Relaxed structures from a DFT study of these cases:
- Zr (P63/mmc)
- pseudomorphic Zr on bare TiN(100)

They can include metastable forms and reference structures, such as a clean host or a free molecule. Learned potentials proposed many of the starting structures, and made any amorphous part.

Whole layers (N8Ti8Zr, net moment 0.6 μB), relaxed in r2SCAN+rVV10 with the first 4 atoms held:
17
Lattice="2.4854 -1.6569 0 1.6569 2.4854 0 0 0 36.8" pbc="T T F"
Ti 0 0 2
N 2.071 0.414 2
N 0 0 4.112
Ti 2.071 0.414 4.112
Ti 0 0 6.219
N 2.071 0.414 6.234
N 0 0 8.317
Ti 2.071 0.414 8.366
Ti 0 0 10.437
N 2.071 0.414 10.452
Ti 2.071 0.414 12.526
N 0 0 12.567
Ti 0 0 14.704
N 2.071 0.414 14.661
Ti 2.071 0.414 16.733
N 0 0 16.791
Zr 0 0 18.972

Whole layers (N8Ti8Zr, net moment 0.3 μB), relaxed in r2SCAN+rVV10 with the first 4 atoms held:
17
Lattice="2.4854 -1.6569 0 1.6569 2.4854 0 0 0 36.8" pbc="T T F"
Ti 0 0 2
N 2.071 0.414 2
N 0 0 4.112
Ti 2.071 0.414 4.112
Ti 0 0 6.239
N 2.071 0.414 6.23
N 0 0 8.328
Ti 2.071 0.414 8.362
Ti 0 0 10.428
N 2.071 0.414 10.47
N 0 0 12.565
Ti 2.071 0.414 12.58
Ti 2.485 -1.657 14.69
N 2.071 0.415 14.65
Ti 2.07 0.415 16.681
N 2.485 -1.656 17.051
Zr 3.313 -0.414 19.062

Whole layers (N8Ti8Zr, net moment 0.3 μB), relaxed in r2SCAN+rVV10 with the first 4 atoms held:
17
Lattice="2.4854 -1.6569 0 1.6569 2.4854 0 0 0 36.8" pbc="T T F"
Ti 0 0 2
N 2.071 0.414 2
N 0 0 4.112
Ti 2.071 0.414 4.112
Ti 0 0 6.239
N 2.071 0.414 6.23
N 0 0 8.328
Ti 2.071 0.414 8.362
Ti 0 0 10.429
N 2.071 0.414 10.47
N 0 0 12.566
Ti 2.071 0.414 12.58
Ti 0 0 14.69
N 2.071 0.414 14.65
Ti 2.071 0.414 16.681
N 0 0 17.051
Zr 1.243 -0.828 19.062

Whole layers (N8Ti8Zr, net moment 0.3 μB), relaxed in PBEsol with the first 4 atoms held:
17
Lattice="2.4854 -1.6569 0 1.6569 2.4854 0 0 0 36.8" pbc="T T F"
Ti 0 0 2
N 2.071 0.414 2
N 0 0 4.112
Ti 2.071 0.414 4.112
N 2.071 0.414 6.215
Ti 1.657 2.485 6.205
Ti 2.071 0.414 8.332
N 1.657 2.485 8.287
N 2.071 0.414 10.409
Ti 1.657 2.485 10.389
Ti 2.071 0.413 12.473
N 1.656 2.484 12.504
N 2.071 0.413 14.584
Ti 1.656 2.484 14.628
Ti 2.07 0.413 16.619
N 1.656 2.484 16.722
Zr 1.656 2.484 18.864

Whole layers (N8Ti8Zr, net moment 0.2 μB), relaxed in rev-vdW-DF2 with the first 4 atoms held:
17
Lattice="2.4854 -1.6569 0 1.6569 2.4854 0 0 0 36.8" pbc="T T F"
Ti 0 0 2
N 2.071 0.414 2
N 0 0 4.112
Ti 2.071 0.414 4.112
Ti 0 0 6.225
N 2.071 0.414 6.238
N 0 0 8.326
Ti 2.071 0.414 8.374
Ti 0 0 10.447
N 2.071 0.414 10.466
Ti 2.071 0.414 12.548
N 0 0 12.58
Ti 0 0 14.723
N 2.071 0.414 14.679
Ti 2.071 0.414 16.735
N 0 0 16.834
Zr 0 0 19.005

Whole layers (N8Ti8Zr, net moment 0.4 μB), relaxed in RPBE with the first 4 atoms held:
17
Lattice="2.4854 -1.6569 0 1.6569 2.4854 0 0 0 36.8" pbc="T T F"
Ti 0 0 2
N 2.071 0.414 2
N 0 0 4.112
Ti 2.071 0.414 4.112
Ti 0 0 6.259
N 2.071 0.414 6.276
N 0 0 8.393
Ti 2.071 0.414 8.446
Ti 0 0 10.547
N 2.071 0.414 10.565
N 0 0 12.714
Ti 2.071 0.414 12.674
N 2.071 0.414 14.845
Ti 0 0 14.893
Ti 2.071 0.414 16.933
N 0 0 17.032
Zr 0 0 19.228

Whole layers (N8Ti8Zr2, net moment 0.4 μB), relaxed in r2SCAN+rVV10 with the first 4 atoms held:
18
Lattice="2.4854 -1.6569 0 1.6569 2.4854 0 0 0 36.8" pbc="T T F"
Ti 0 0 2
N 2.071 0.414 2
N 0 0 4.112
Ti 2.071 0.414 4.112
N 2.071 0.414 6.23
Ti 1.657 2.485 6.236
N 1.657 2.485 8.325
Ti 2.071 0.414 8.362
Ti 1.656 2.484 10.429
N 2.071 0.413 10.469
Ti 2.07 0.413 12.569
N 1.656 2.484 12.559
N 2.07 0.413 14.671
Ti 1.656 2.484 14.695
Ti 2.07 0.412 16.7
N 1.656 2.484 16.845
Zr 1.655 2.483 19.128
Zr 2.069 0.412 21.434

Whole layers (N8Ti8Zr2, net moment 0.3 μB), relaxed in PBEsol with the first 4 atoms held:
18
Lattice="2.4854 -1.6569 0 1.6569 2.4854 0 0 0 36.8" pbc="T T F"
Ti 0 0 2
N 2.071 0.414 2
N 0 0 4.112
Ti 2.071 0.414 4.112
Ti 0 0 6.219
N 2.071 0.414 6.213
N 0 0 8.295
Ti 2.071 0.414 8.328
Ti 0 0 10.385
N 2.071 0.414 10.422
N 0 0 12.499
Ti 2.071 0.415 12.509
Ti 0 0 14.618
N 2.071 0.415 14.596
Ti 2.071 0.415 16.605
N 0 0 16.764
Zr 0 0 19.01
Zr 2.071 0.414 21.289

Whole layers (N8Ti8Zr2, net moment 0.2 μB), relaxed in rev-vdW-DF2 with the first 4 atoms held:
18
Lattice="2.4854 -1.6569 0 1.6569 2.4854 0 0 0 36.8" pbc="T T F"
Ti 0 0 2
N 2.071 0.414 2
N 0 0 4.112
Ti 2.071 0.414 4.112
Ti 0 0 6.239
N 2.071 0.414 6.235
N 0 0 8.333
Ti 2.071 0.414 8.37
Ti 0 0 10.442
N 2.071 0.414 10.481
N 0 0 12.576
Ti 2.071 0.414 12.587
Ti 0 0 14.714
N 2.071 0.414 14.691
Ti 2.071 0.414 16.72
N 0 0 16.878
Zr 0 0 19.15
Zr 2.071 0.414 21.46

Whole layers (N8Ti8Zr2, net moment 0.3 μB), relaxed in RPBE with the first 4 atoms held:
18
Lattice="2.4854 -1.6569 0 1.6569 2.4854 0 0 0 36.8" pbc="T T F"
Ti 0 0 2
N 2.071 0.414 2
N 0 0 4.112
Ti 2.071 0.414 4.112
Ti 0 0 6.274
N 2.071 0.415 6.273
N 0.001 0.001 8.398
Ti 2.072 0.415 8.442
Ti 0.001 0.001 10.536
N 2.072 0.415 10.583
N 0.001 0.001 12.706
Ti 2.072 0.415 12.719
Ti 0.001 0.001 14.876
N 2.072 0.415 14.854
Ti 2.072 0.415 16.911
N 0.001 0.001 17.079
Zr 0.001 0.001 19.391
Zr 2.072 0.415 21.739

Whole layers (N8Ti8Zr3, net moment 0.3 μB), relaxed in r2SCAN+rVV10 with the first 4 atoms held:
19
Lattice="2.4854 -1.6569 0 1.6569 2.4854 0 0 0 36.8" pbc="T T F"
Ti 0 0 2
N 2.071 0.414 2
N 0 0 4.112
Ti 2.071 0.414 4.112
Ti 0 0 6.225
N 2.071 0.414 6.232
N 0 0 8.321
Ti 2.071 0.414 8.362
Ti 0 0 10.435
N 2.071 0.414 10.456
Ti 2.071 0.414 12.541
N 0 0 12.564
Ti 0 0 14.701
N 2.071 0.414 14.666
Ti 2.071 0.414 16.728
N 0 0 16.804
Zr 0 0 19.028
Zr 2.071 0.414 21.847
Zr 0 0 24.09

Whole layers (N8Ti8Zr3), relaxed in PBEsol with the first 4 atoms held:
19
Lattice="2.4854 -1.6569 0 1.6569 2.4854 0 0 0 36.8" pbc="T T F"
Ti 0 0 2
N 2.071 0.414 2
N 0 0 4.112
Ti 2.071 0.414 4.112
Ti 0 0 6.21
N 2.071 0.414 6.214
N 0 0 8.29
Ti 2.071 0.414 8.328
Ti 0 0 10.388
N 2.071 0.414 10.412
N 0 0 12.501
Ti 2.071 0.414 12.488
Ti 0 0 14.621
N 2.071 0.414 14.588
Ti 2.071 0.414 16.617
N 2.485 -1.657 16.736
Zr 0 0 18.921
Zr 2.07 0.414 21.636
Zr 4.141 0.828 23.849

Whole layers (N8Ti8Zr3), relaxed in rev-vdW-DF2 with the first 4 atoms held:
19
Lattice="2.4854 -1.6569 0 1.6569 2.4854 0 0 0 36.8" pbc="T T F"
Ti 0 0 2
N 2.071 0.414 2
N 0 0 4.112
Ti 2.071 0.414 4.112
Ti 0 0 6.231
N 2.071 0.414 6.236
N 0 0 8.329
Ti 2.071 0.414 8.37
Ti 0 0 10.446
N 2.071 0.414 10.47
N 0 0 12.579
Ti 2.071 0.414 12.564
Ti 0 0 14.718
N 2.071 0.414 14.684
Ti 2.071 0.414 16.736
N 0 0 16.85
Zr 0 0 19.062
Zr 2.072 0.415 21.807
Zr 0.002 0.001 24.054

Whole layers (N8Ti8Zr3, net moment 0.2 μB), relaxed in RPBE with the first 4 atoms held:
19
Lattice="2.4854 -1.6569 0 1.6569 2.4854 0 0 0 36.8" pbc="T T F"
Ti 0 0 2
N 2.071 0.414 2
N 0 0 4.112
Ti 2.071 0.414 4.112
Ti 0 0 6.267
N 2.071 0.414 6.274
N 0 0 8.397
Ti 2.071 0.414 8.442
Ti 0 0 10.545
N 2.071 0.414 10.571
N 0 0 12.712
Ti 2.071 0.414 12.694
N 2.071 0.414 14.85
Ti 0 0 14.887
Ti 2.071 0.414 16.934
N 0 0 17.047
Zr 0 0 19.288
Zr 2.071 0.414 22.138
Zr 0 0 24.426
